Relaxed structures from a DFT study of these cases:
- a 2-atom Sb cluster on bare α-Al2O3(0001)
- a single Sb adatom on bare α-Al2O3(0001)
- a 3-atom Sb cluster on bare α-Al2O3(0001)
- a 4-atom Sb cluster on bare α-Al2O3(0001)
- a 5-atom Sb cluster on bare α-Al2O3(0001)
- a 6-atom Sb cluster on bare α-Al2O3(0001)

They can include metastable forms and reference structures, such as a clean host or a free molecule. Learned potentials proposed many of the starting structures, and made any amorphous part.

A slab (Al56O84Sb2), relaxed in r2SCAN+rVV10 with the first 35 atoms held:
142
Lattice="12.5758 0 0 -6.2879 10.891 0 0 0 25.3" pbc="T T F"
Al 0.001 0 2
Al 8.085 1.556 2
Al 3.594 3.112 2
Al -0.897 4.668 2
Al 7.187 6.224 2
Al 2.696 7.78 2
Al -1.796 9.336 2
O 11.002 0.59 2.137
O 1.299 1.069 2.137
O 3.871 1.453 2.137
O 6.511 2.146 2.137
O 9.383 2.625 2.137
O -0.621 3.009 2.137
O 2.019 3.702 2.137
O 4.892 4.181 2.137
O 7.464 4.565 2.137
O -2.472 5.258 2.137
O 0.401 5.737 2.137
O 2.972 6.121 2.137
O 5.612 6.814 2.137
O -4.091 7.293 2.137
O -1.519 7.677 2.137
O 1.121 8.369 2.137
O 3.994 8.848 2.137
O 6.565 9.233 2.137
O -3.37 9.925 2.137
O -0.498 10.404 2.137
O 2.074 10.789 2.137
Al 5.39 1.038 3.002
Al 0.899 2.593 3.002
Al 8.984 4.149 3.002
Al 4.492 5.705 3.002
Al 0.001 7.261 3.002
Al -4.49 8.817 3.002
Al 3.594 10.373 3.002
Al 2.695 0.521 3.288
Al 10.785 2.068 3.281
Al 6.281 3.632 3.285
Al 1.802 5.185 3.285
Al -2.692 6.749 3.282
Al 5.391 8.3 3.285
Al 0.896 9.852 3.284
O 4.277 0.061 4.284
O 6.785 0.553 4.278
O 9.582 0.953 4.295
O -0.219 1.622 4.275
O 2.304 2.117 4.276
O 5.105 2.49 4.28
O 7.877 3.167 4.286
O 10.383 3.685 4.278
O 0.62 4.044 4.272
O 3.392 4.734 4.274
O 5.916 5.227 4.297
O 8.693 5.6 4.288
O -1.132 6.271 4.298
O 1.396 6.783 4.282
O 4.209 7.156 4.283
O 6.971 7.846 4.277
O -3.089 8.338 4.281
O -0.295 8.706 4.284
O 2.478 9.402 4.284
O 4.991 9.902 4.276
O -4.778 10.264 4.273
Al 0.006 0.003 5.17
Al 8.052 1.536 5.187
Al 3.594 3.117 5.182
Al -0.862 4.649 5.167
Al 7.19 6.256 5.196
Al 2.695 7.775 5.178
Al -1.803 9.335 5.184
Al 8.985 4.149 5.482
Al 5.374 1.036 5.595
Al 0.914 2.586 5.623
Al 4.497 5.7 5.596
Al -0.01 7.266 5.595
Al -4.49 8.832 5.595
Al 3.594 10.372 5.586
O 1.119 0.947 6.44
O -0.639 3.238 6.445
O 2.216 3.607 6.444
O 8.381 0.133 6.489
O 11.17 0.481 6.457
O 3.876 1.662 6.483
O 6.687 2.024 6.468
O 4.718 4.084 6.483
O 7.546 4.73 6.537
O 0.19 5.638 6.465
O 2.98 6.329 6.477
O 5.804 6.694 6.484
O 8.294 7.21 6.476
O -1.522 7.877 6.49
O 1.293 8.264 6.477
O 3.808 8.755 6.475
O 6.569 9.442 6.475
O -3.195 9.818 6.486
O -0.681 10.305 6.482
O 9.225 2.625 6.557
O -2.386 5.081 6.59
Al 10.842 2.045 7.45
Al 2.675 0.55 7.497
Al 6.257 3.613 7.518
Al 1.799 5.161 7.484
Al -2.708 6.772 7.534
Al 5.391 8.317 7.478
Al 0.893 9.856 7.484
Al 0.02 0.028 7.754
Al 8.072 1.558 7.799
Al 3.552 3.105 7.773
Al -0.841 4.664 7.768
Al 7.179 6.255 7.808
Al 2.693 7.78 7.754
Al -1.803 9.351 7.765
Al 8.947 4.184 8.058
O -0.36 1.572 8.544
O 6.951 0.448 8.642
O 9.624 1.151 8.628
O 2.419 2.02 8.608
O 5.089 2.692 8.639
O 7.696 3.105 8.581
O 0.649 4.205 8.573
O 3.194 4.643 8.63
O 6.05 5.127 8.622
O 8.709 5.808 8.6
O -1.28 6.186 8.629
O 1.571 6.671 8.617
O 4.215 7.374 8.621
O 6.78 7.778 8.645
O -0.279 8.919 8.63
O 2.3 9.314 8.619
O 5.174 9.806 8.615
O -4.77 10.485 8.636
O -2.203 10.868 8.635
O -2.047 3.578 8.677
O -2.917 8.249 8.653
Al 5.377 1.041 8.82
Al 4.481 5.715 8.796
Al 0.005 7.265 8.812
Al -4.492 8.836 8.819
Al 3.6 10.378 8.797
Al 0.892 2.597 9.21
Sb 10.412 3.353 10.853
Sb 0.174 2.753 11.806

A slab (Al56O84Sb2), relaxed in r2SCAN+rVV10 with the first 35 atoms held:
142
Lattice="12.5758 0 0 -6.2879 10.891 0 0 0 25.3" pbc="T T F"
Al 0.001 0 2
Al 8.085 1.556 2
Al 3.594 3.112 2
Al -0.897 4.668 2
Al 7.187 6.224 2
Al 2.696 7.78 2
Al -1.796 9.336 2
O 11.002 0.59 2.137
O 1.299 1.069 2.137
O 3.871 1.453 2.137
O 6.511 2.146 2.137
O 9.383 2.625 2.137
O -0.621 3.009 2.137
O 2.019 3.702 2.137
O 4.892 4.181 2.137
O 7.464 4.565 2.137
O -2.472 5.258 2.137
O 0.401 5.737 2.137
O 2.972 6.121 2.137
O 5.612 6.814 2.137
O -4.091 7.293 2.137
O -1.519 7.677 2.137
O 1.121 8.369 2.137
O 3.994 8.848 2.137
O 6.565 9.233 2.137
O -3.37 9.925 2.137
O -0.498 10.404 2.137
O 2.074 10.789 2.137
Al 5.39 1.038 3.002
Al 0.899 2.593 3.002
Al 8.984 4.149 3.002
Al 4.492 5.705 3.002
Al 0.001 7.261 3.002
Al -4.49 8.817 3.002
Al 3.594 10.373 3.002
Al 2.695 0.52 3.283
Al 10.781 2.075 3.283
Al 6.289 3.631 3.282
Al 1.797 5.186 3.283
Al -2.694 6.742 3.282
Al 5.391 8.299 3.283
Al 0.899 9.854 3.282
O 4.278 0.061 4.282
O 6.792 0.561 4.282
O 9.593 0.934 4.282
O -0.215 1.618 4.279
O 2.301 2.116 4.279
O 5.102 2.49 4.282
O 7.869 3.174 4.282
O 10.381 3.674 4.278
O 0.611 4.046 4.279
O 3.382 4.732 4.278
O 5.894 5.229 4.281
O 8.695 5.602 4.281
O -1.113 6.285 4.282
O 1.403 6.785 4.282
O 4.204 7.158 4.282
O 6.972 7.841 4.282
O -3.088 8.34 4.282
O -0.287 8.713 4.282
O 2.481 9.397 4.282
O 4.996 9.896 4.282
O -4.778 10.265 4.278
Al 0.005 0.002 5.174
Al 8.085 1.557 5.178
Al 3.591 3.114 5.174
Al -0.898 4.664 5.174
Al 7.187 6.224 5.178
Al 2.696 7.78 5.178
Al -1.796 9.335 5.178
Al 5.389 1.038 5.58
Al 0.899 2.594 5.597
Al 8.983 4.15 5.58
Al 4.493 5.705 5.58
Al 0.001 7.259 5.58
Al -4.491 8.816 5.58
Al 3.596 10.374 5.58
O 8.376 0.104 6.48
O 11.175 0.477 6.478
O 1.114 0.964 6.464
O 3.883 1.66 6.478
O 6.682 2.031 6.48
O 9.198 2.534 6.481
O -0.62 3.222 6.464
O 2.203 3.595 6.464
O 4.709 4.091 6.481
O 7.476 4.771 6.48
O -2.303 5.144 6.481
O 0.216 5.644 6.478
O 2.986 6.327 6.481
O 5.785 6.7 6.48
O 8.3 7.2 6.48
O -1.505 7.883 6.48
O 1.293 8.254 6.48
O 3.809 8.757 6.48
O 6.579 9.436 6.481
O -3.199 9.81 6.481
O -0.683 10.313 6.48
Al 2.687 0.526 7.473
Al 10.79 2.078 7.473
Al 6.286 3.631 7.477
Al 1.796 5.176 7.473
Al -2.692 6.74 7.477
Al 5.392 8.3 7.477
Al 0.899 9.854 7.477
Al 0.006 0.009 7.753
Al 8.088 1.557 7.759
Al 3.583 3.111 7.753
Al -0.892 4.659 7.753
Al 7.187 6.224 7.759
Al 2.695 7.777 7.759
Al -1.798 9.338 7.759
O 6.966 0.448 8.623
O 9.61 1.143 8.623
O -0.389 1.534 8.61
O 2.46 2.007 8.609
O 5.107 2.698 8.622
O 7.684 3.08 8.624
O -2.013 3.558 8.63
O 0.626 4.238 8.609
O 3.191 4.633 8.63
O 6.068 5.115 8.624
O 8.707 5.809 8.624
O -1.296 6.185 8.622
O 1.576 6.666 8.623
O 4.216 7.365 8.624
O 6.787 7.747 8.624
O -2.914 8.226 8.624
O -0.277 8.921 8.622
O 2.296 9.303 8.623
O 5.174 9.788 8.622
O -4.769 10.48 8.63
O -2.2 10.862 8.623
Al 5.389 1.039 8.738
Al 8.985 4.149 8.739
Al 4.491 5.704 8.739
Al 0 7.26 8.737
Al -4.491 8.818 8.739
Al 3.596 10.373 8.738
Al 0.899 2.593 8.935
Sb 0.895 2.624 11.811
Sb 0.887 2.678 14.274

A slab (Al56O84Sb2), relaxed in PBEsol with the first 35 atoms held:
142
Lattice="12.5758 0 0 -6.2879 10.891 0 0 0 25.3" pbc="T T F"
Al 0.001 0 2
Al 8.085 1.556 2
Al 3.594 3.112 2
Al -0.897 4.668 2
Al 7.187 6.224 2
Al 2.696 7.78 2
Al -1.796 9.336 2
O 11.002 0.59 2.137
O 1.299 1.069 2.137
O 3.871 1.453 2.137
O 6.511 2.146 2.137
O 9.383 2.625 2.137
O -0.621 3.009 2.137
O 2.019 3.702 2.137
O 4.892 4.181 2.137
O 7.464 4.565 2.137
O -2.472 5.258 2.137
O 0.401 5.737 2.137
O 2.972 6.121 2.137
O 5.612 6.814 2.137
O -4.091 7.293 2.137
O -1.519 7.677 2.137
O 1.121 8.369 2.137
O 3.994 8.848 2.137
O 6.565 9.233 2.137
O -3.37 9.925 2.137
O -0.498 10.404 2.137
O 2.074 10.789 2.137
Al 5.39 1.038 3.002
Al 0.899 2.593 3.002
Al 8.984 4.149 3.002
Al 4.492 5.705 3.002
Al 0.001 7.261 3.002
Al -4.49 8.817 3.002
Al 3.594 10.373 3.002
Al 2.694 0.52 3.295
Al 10.779 2.076 3.296
Al 6.29 3.629 3.295
Al 1.797 5.186 3.295
Al -2.695 6.74 3.294
Al 5.39 8.299 3.296
Al 0.9 9.855 3.293
O 4.275 0.067 4.289
O 6.791 0.56 4.29
O 9.596 0.927 4.282
O -0.216 1.619 4.292
O 2.298 2.116 4.293
O 5.101 2.491 4.291
O 7.865 3.179 4.291
O 10.384 3.672 4.29
O 0.612 4.049 4.292
O 3.376 4.731 4.293
O 5.89 5.224 4.289
O 8.698 5.602 4.288
O -1.11 6.291 4.287
O 1.404 6.783 4.292
O 4.207 7.157 4.292
O 6.974 7.841 4.296
O -3.09 8.337 4.295
O -0.283 8.716 4.288
O 2.479 9.396 4.29
O 4.996 9.892 4.292
O -4.776 10.268 4.292
Al -0.001 -0.001 5.189
Al 8.09 1.557 5.185
Al 3.591 3.113 5.192
Al -0.901 4.671 5.187
Al 7.188 6.213 5.176
Al 2.699 7.78 5.19
Al -1.794 9.342 5.18
Al 5.393 1.044 5.596
Al 0.892 2.596 5.597
Al 8.982 4.139 5.629
Al 4.491 5.702 5.597
Al 0.008 7.263 5.587
Al -4.49 8.815 5.603
Al 3.592 10.374 5.595
O 8.373 0.095 6.497
O 11.171 0.474 6.5
O 1.111 0.977 6.498
O 3.882 1.66 6.501
O 6.679 2.035 6.495
O 9.197 2.501 6.462
O -0.617 3.222 6.492
O 2.185 3.59 6.499
O 4.709 4.093 6.507
O 7.476 4.79 6.503
O -2.3 5.165 6.482
O 0.208 5.657 6.507
O 2.984 6.326 6.5
O 5.785 6.701 6.494
O 8.309 7.177 6.506
O -1.501 7.888 6.485
O 1.291 8.255 6.501
O 3.809 8.756 6.497
O 6.579 9.437 6.5
O -3.197 9.815 6.494
O -0.683 10.315 6.495
Al -2.675 6.744 7.437
Al 2.691 0.524 7.502
Al 10.756 2.092 7.499
Al 6.311 3.63 7.518
Al 1.784 5.184 7.504
Al 5.391 8.298 7.494
Al 0.902 9.86 7.503
Al 12.568 0.008 7.782
Al 8.09 1.574 7.775
Al 3.595 3.114 7.786
Al -0.94 4.662 7.788
Al 7.183 6.201 7.76
Al 2.697 7.778 7.785
Al -1.796 9.346 7.768
O 6.974 0.447 8.65
O 7.699 3.095 8.625
O 10.511 3.564 8.614
O 6.795 7.73 8.642
O -2.928 8.21 8.612
Al 5.391 1.04 8.747
O 9.6 1.151 8.663
O -0.419 1.529 8.652
O 2.472 2.003 8.654
Al 0.888 2.603 8.747
O 5.115 2.709 8.663
O 0.597 4.27 8.656
O 3.173 4.63 8.661
O 6.073 5.117 8.667
Al 4.483 5.7 8.743
O -1.334 6.204 8.652
O 1.583 6.664 8.659
Al 0 7.257 8.714
O 4.222 7.372 8.654
O -0.285 8.927 8.65
O 2.287 9.298 8.658
O 5.179 9.772 8.658
Al 3.593 10.373 8.742
O -4.773 10.495 8.665
O -2.208 10.854 8.659
O 8.694 5.777 8.782
Al -4.502 8.835 8.828
Al 8.989 4.029 9.285
Sb 8.705 6.57 10.831
Sb 9.014 4.281 11.985

A slab (Al56O84Sb2), relaxed in rev-vdW-DF2 with the first 35 atoms held:
142
Lattice="12.5758 0 0 -6.2879 10.891 0 0 0 25.3" pbc="T T F"
Al 0.001 0 2
Al 8.085 1.556 2
Al 3.594 3.112 2
Al -0.897 4.668 2
Al 7.187 6.224 2
Al 2.696 7.78 2
Al -1.796 9.336 2
O 11.002 0.59 2.137
O 1.299 1.069 2.137
O 3.871 1.453 2.137
O 6.511 2.146 2.137
O 9.383 2.625 2.137
O -0.621 3.009 2.137
O 2.019 3.702 2.137
O 4.892 4.181 2.137
O 7.464 4.565 2.137
O -2.472 5.258 2.137
O 0.401 5.737 2.137
O 2.972 6.121 2.137
O 5.612 6.814 2.137
O -4.091 7.293 2.137
O -1.519 7.677 2.137
O 1.121 8.369 2.137
O 3.994 8.848 2.137
O 6.565 9.233 2.137
O -3.37 9.925 2.137
O -0.498 10.404 2.137
O 2.074 10.789 2.137
Al 5.39 1.038 3.002
Al 0.899 2.593 3.002
Al 8.984 4.149 3.002
Al 4.492 5.705 3.002
Al 0.001 7.261 3.002
Al -4.49 8.817 3.002
Al 3.594 10.373 3.002
Al 2.694 0.52 3.303
Al 10.779 2.076 3.304
Al 6.29 3.629 3.303
Al 1.797 5.186 3.303
Al -2.695 6.74 3.302
Al 5.39 8.299 3.304
Al 0.9 9.855 3.301
O 4.274 0.066 4.298
O 6.791 0.559 4.298
O 9.596 0.929 4.293
O -0.217 1.619 4.301
O 2.299 2.115 4.302
O 5.101 2.492 4.3
O 7.864 3.178 4.301
O 10.385 3.672 4.3
O 0.613 4.05 4.3
O 3.376 4.731 4.302
O 5.892 5.223 4.3
O 8.697 5.603 4.299
O -1.112 6.289 4.297
O 1.404 6.782 4.302
O 4.208 7.157 4.302
O 6.973 7.841 4.306
O -3.09 8.336 4.305
O -0.283 8.716 4.298
O 2.479 9.395 4.3
O 4.997 9.892 4.301
O -4.777 10.269 4.301
Al 0 0 5.2
Al 8.088 1.556 5.195
Al 3.592 3.113 5.202
Al -0.9 4.67 5.198
Al 7.188 6.215 5.189
Al 2.699 7.78 5.201
Al -1.794 9.341 5.191
Al 5.392 1.043 5.615
Al 0.893 2.597 5.616
Al 8.982 4.139 5.644
Al 4.491 5.702 5.618
Al 0.009 7.262 5.607
Al -4.491 8.816 5.621
Al 3.592 10.374 5.615
O 8.368 0.096 6.514
O 11.173 0.479 6.517
O 1.113 0.975 6.516
O 3.877 1.66 6.518
O 6.679 2.037 6.511
O 9.199 2.502 6.482
O -0.619 3.222 6.508
O 2.188 3.594 6.517
O 4.713 4.088 6.524
O 7.477 4.788 6.528
O -2.303 5.166 6.505
O 0.209 5.651 6.523
O 2.979 6.326 6.518
O 5.788 6.703 6.513
O 8.311 7.176 6.526
O -1.505 7.888 6.502
O 1.293 8.259 6.518
O 3.812 8.752 6.516
O 6.575 9.437 6.518
O -3.196 9.819 6.512
O -0.682 10.311 6.513
Al 2.69 0.525 7.517
Al 10.758 2.091 7.514
Al 6.309 3.628 7.535
Al 1.784 5.184 7.519
Al -2.674 6.748 7.455
Al 5.391 8.298 7.51
Al 0.901 9.859 7.518
Al 12.567 0.009 7.801
Al 8.087 1.571 7.793
Al 3.595 3.115 7.805
Al -0.937 4.661 7.808
Al 7.183 6.203 7.784
Al 2.696 7.778 7.804
Al -1.797 9.346 7.789
O 10.512 3.563 8.638
O -2.934 8.215 8.639
O 6.969 0.448 8.679
O 9.598 1.146 8.69
O -0.415 1.53 8.682
O 2.469 2.008 8.683
O 5.112 2.704 8.694
O 7.698 3.091 8.65
O 0.597 4.266 8.686
O 3.178 4.632 8.689
O 6.07 5.119 8.697
O -1.329 6.204 8.682
O 1.579 6.668 8.688
O 4.22 7.368 8.684
O 6.799 7.734 8.669
O -0.287 8.923 8.681
O 2.29 9.299 8.687
O 5.175 9.777 8.687
O -4.775 10.493 8.692
O -2.205 10.856 8.689
Al 5.39 1.039 8.846
Al 0.888 2.602 8.845
Al 4.484 5.701 8.843
O 8.691 5.771 8.826
Al -0.002 7.258 8.818
Al 3.593 10.373 8.841
Al -4.503 8.839 8.903
Al 8.99 4.018 9.313
Sb 8.711 6.559 10.893
Sb 9.022 4.234 12.025

A slab (Al56O84Sb2), relaxed in PBEsol with the first 35 atoms held:
142
Lattice="12.5758 0 0 -6.2879 10.891 0 0 0 25.3" pbc="T T F"
Al 0.001 0 2
Al 8.085 1.556 2
Al 3.594 3.112 2
Al -0.897 4.668 2
Al 7.187 6.224 2
Al 2.696 7.78 2
Al -1.796 9.336 2
O 11.002 0.59 2.137
O 1.299 1.069 2.137
O 3.871 1.453 2.137
O 6.511 2.146 2.137
O 9.383 2.625 2.137
O -0.621 3.009 2.137
O 2.019 3.702 2.137
O 4.892 4.181 2.137
O 7.464 4.565 2.137
O -2.472 5.258 2.137
O 0.401 5.737 2.137
O 2.972 6.121 2.137
O 5.612 6.814 2.137
O -4.091 7.293 2.137
O -1.519 7.677 2.137
O 1.121 8.369 2.137
O 3.994 8.848 2.137
O 6.565 9.233 2.137
O -3.37 9.925 2.137
O -0.498 10.404 2.137
O 2.074 10.789 2.137
Al 5.39 1.038 3.002
Al 0.899 2.593 3.002
Al 8.984 4.149 3.002
Al 4.492 5.705 3.002
Al 0.001 7.261 3.002
Al -4.49 8.817 3.002
Al 3.594 10.373 3.002
Al 2.695 0.52 3.296
Al 10.781 2.075 3.296
Al 6.289 3.631 3.295
Al 1.797 5.185 3.296
Al -2.694 6.742 3.295
Al 5.391 8.298 3.296
Al 0.899 9.854 3.295
O 4.276 0.062 4.292
O 6.792 0.56 4.292
O 9.594 0.934 4.292
O -0.216 1.619 4.289
O 2.3 2.115 4.289
O 5.104 2.491 4.292
O 7.868 3.174 4.292
O 10.381 3.672 4.287
O 0.613 4.046 4.289
O 3.381 4.734 4.287
O 5.895 5.228 4.291
O 8.696 5.603 4.291
O -1.114 6.286 4.292
O 1.403 6.784 4.292
O 4.206 7.159 4.292
O 6.971 7.841 4.291
O -3.088 8.338 4.292
O -0.286 8.714 4.292
O 2.479 9.398 4.291
O 4.996 9.895 4.292
O -4.776 10.265 4.287
Al 0.005 0.002 5.188
Al 8.085 1.557 5.192
Al 3.59 3.115 5.188
Al -0.898 4.663 5.187
Al 7.187 6.224 5.192
Al 2.696 7.78 5.192
Al -1.796 9.335 5.192
Al 5.389 1.039 5.593
Al 0.899 2.594 5.614
Al 8.983 4.15 5.593
Al 4.492 5.705 5.593
Al 0.001 7.259 5.593
Al -4.491 8.816 5.593
Al 3.596 10.374 5.594
O 8.378 0.103 6.501
O 11.173 0.476 6.5
O 1.115 0.962 6.481
O 3.884 1.659 6.5
O 6.681 2.03 6.501
O 9.198 2.537 6.503
O -0.622 3.222 6.481
O 2.204 3.596 6.481
O 4.708 4.094 6.502
O 7.478 4.77 6.501
O -2.305 5.142 6.502
O 0.216 5.646 6.5
O 2.989 6.325 6.503
O 5.783 6.698 6.501
O 8.3 7.203 6.501
O -1.503 7.882 6.501
O 1.291 8.253 6.501
O 3.808 8.76 6.501
O 6.582 9.435 6.502
O -3.202 9.809 6.503
O -0.683 10.315 6.501
Al 2.686 0.527 7.501
Al 10.792 2.079 7.501
Al 6.285 3.631 7.504
Al 1.795 5.174 7.501
Al -2.692 6.74 7.504
Al 5.392 8.301 7.504
Al 0.899 9.854 7.504
Al 0.008 0.012 7.78
Al 8.089 1.557 7.786
Al 3.581 3.112 7.78
Al -0.891 4.657 7.78
Al 7.187 6.224 7.787
Al 2.695 7.776 7.787
Al -1.798 9.338 7.786
O -0.396 1.532 8.648
O 2.466 2.003 8.648
O 0.627 4.245 8.648
O 6.973 0.443 8.657
Al 5.389 1.04 8.723
O 9.613 1.152 8.656
O 5.107 2.708 8.655
O 7.675 3.077 8.657
O -2.006 3.552 8.665
Al 8.985 4.149 8.726
O 3.182 4.63 8.665
O 6.075 5.109 8.658
Al 4.491 5.704 8.725
O 8.709 5.818 8.658
O -1.304 6.18 8.655
O 1.582 6.659 8.656
Al 0 7.259 8.723
O 4.218 7.375 8.658
O 6.778 7.745 8.658
O -2.907 8.22 8.657
Al -4.491 8.819 8.725
O -0.275 8.929 8.656
O 2.287 9.299 8.657
O 5.182 9.784 8.655
Al 3.596 10.373 8.723
O -4.766 10.489 8.665
O -2.21 10.86 8.656
Al 0.899 2.593 8.982
Sb 0.895 2.619 11.855
Sb 0.887 2.674 14.324

A slab (Al56O84Sb2), relaxed in rev-vdW-DF2 with the first 35 atoms held:
142
Lattice="12.5758 0 0 -6.2879 10.891 0 0 0 25.3" pbc="T T F"
Al 0.001 0 2
Al 8.085 1.556 2
Al 3.594 3.112 2
Al -0.897 4.668 2
Al 7.187 6.224 2
Al 2.696 7.78 2
Al -1.796 9.336 2
O 11.002 0.59 2.137
O 1.299 1.069 2.137
O 3.871 1.453 2.137
O 6.511 2.146 2.137
O 9.383 2.625 2.137
O -0.621 3.009 2.137
O 2.019 3.702 2.137
O 4.892 4.181 2.137
O 7.464 4.565 2.137
O -2.472 5.258 2.137
O 0.401 5.737 2.137
O 2.972 6.121 2.137
O 5.612 6.814 2.137
O -4.091 7.293 2.137
O -1.519 7.677 2.137
O 1.121 8.369 2.137
O 3.994 8.848 2.137
O 6.565 9.233 2.137
O -3.37 9.925 2.137
O -0.498 10.404 2.137
O 2.074 10.789 2.137
Al 5.39 1.038 3.002
Al 0.899 2.593 3.002
Al 8.984 4.149 3.002
Al 4.492 5.705 3.002
Al 0.001 7.261 3.002
Al -4.49 8.817 3.002
Al 3.594 10.373 3.002
Al 2.695 0.52 3.303
Al 10.781 2.075 3.303
Al 6.289 3.631 3.303
Al 1.797 5.186 3.303
Al -2.694 6.742 3.303
Al 5.391 8.298 3.303
Al 0.899 9.854 3.303
O 4.275 0.063 4.301
O 6.792 0.559 4.301
O 9.595 0.935 4.301
O -0.217 1.619 4.298
O 2.301 2.114 4.298
O 5.104 2.492 4.301
O 7.867 3.175 4.302
O 10.382 3.671 4.298
O 0.613 4.048 4.298
O 3.379 4.733 4.298
O 5.895 5.227 4.301
O 8.697 5.603 4.301
O -1.115 6.286 4.301
O 1.403 6.783 4.301
O 4.207 7.159 4.302
O 6.97 7.842 4.301
O -3.088 8.337 4.302
O -0.285 8.714 4.302
O 2.478 9.398 4.301
O 4.996 9.894 4.301
O -4.776 10.267 4.298
Al 0.005 0.002 5.198
Al 8.085 1.556 5.202
Al 3.591 3.114 5.198
Al -0.898 4.664 5.198
Al 7.187 6.224 5.202
Al 2.696 7.78 5.202
Al -1.796 9.335 5.202
Al 5.389 1.039 5.613
Al 0.899 2.594 5.629
Al 8.983 4.15 5.614
Al 4.493 5.705 5.614
Al 0.001 7.259 5.613
Al -4.491 8.816 5.614
Al 3.596 10.373 5.614
O 8.373 0.103 6.518
O 11.175 0.48 6.516
O 1.117 0.963 6.502
O 3.88 1.658 6.516
O 6.683 2.035 6.518
O 9.201 2.532 6.519
O -0.622 3.221 6.502
O 2.203 3.597 6.502
O 4.711 4.089 6.519
O 7.473 4.77 6.518
O -2.302 5.147 6.519
O 0.219 5.642 6.516
O 2.983 6.325 6.519
O 5.785 6.703 6.518
O 8.303 7.198 6.518
O -1.509 7.881 6.518
O 1.293 8.258 6.518
O 3.811 8.755 6.518
O 6.576 9.435 6.518
O -3.199 9.814 6.519
O -0.681 10.311 6.518
Al 2.688 0.526 7.516
Al 10.79 2.078 7.516
Al 6.286 3.631 7.52
Al 1.795 5.176 7.516
Al -2.692 6.74 7.52
Al 5.392 8.301 7.52
Al 0.899 9.854 7.519
Al 0.005 0.01 7.799
Al 8.088 1.557 7.804
Al 3.584 3.111 7.799
Al -0.892 4.659 7.799
Al 7.187 6.224 7.804
Al 2.695 7.777 7.805
Al -1.798 9.338 7.804
O 6.971 0.446 8.686
O 9.609 1.148 8.687
O -0.393 1.532 8.671
O 2.464 2.005 8.671
O 5.107 2.704 8.685
O 7.679 3.077 8.687
O -2.008 3.556 8.694
O 0.626 4.243 8.671
O 3.186 4.63 8.694
O 6.072 5.112 8.687
O 8.707 5.814 8.687
O -1.3 6.182 8.686
O 1.58 6.664 8.687
O 4.216 7.371 8.687
O 6.782 7.745 8.687
O -2.91 8.223 8.687
O -0.277 8.926 8.686
O 2.291 9.3 8.686
O 5.178 9.785 8.685
O -4.769 10.485 8.693
O -2.205 10.859 8.687
Al 5.39 1.039 8.825
Al 8.985 4.149 8.826
Al 4.491 5.704 8.826
Al 0 7.26 8.824
Al -4.491 8.818 8.826
Al 3.595 10.373 8.824
Al 0.899 2.593 9.011
Sb 0.894 2.627 11.895
Sb 0.886 2.685 14.382
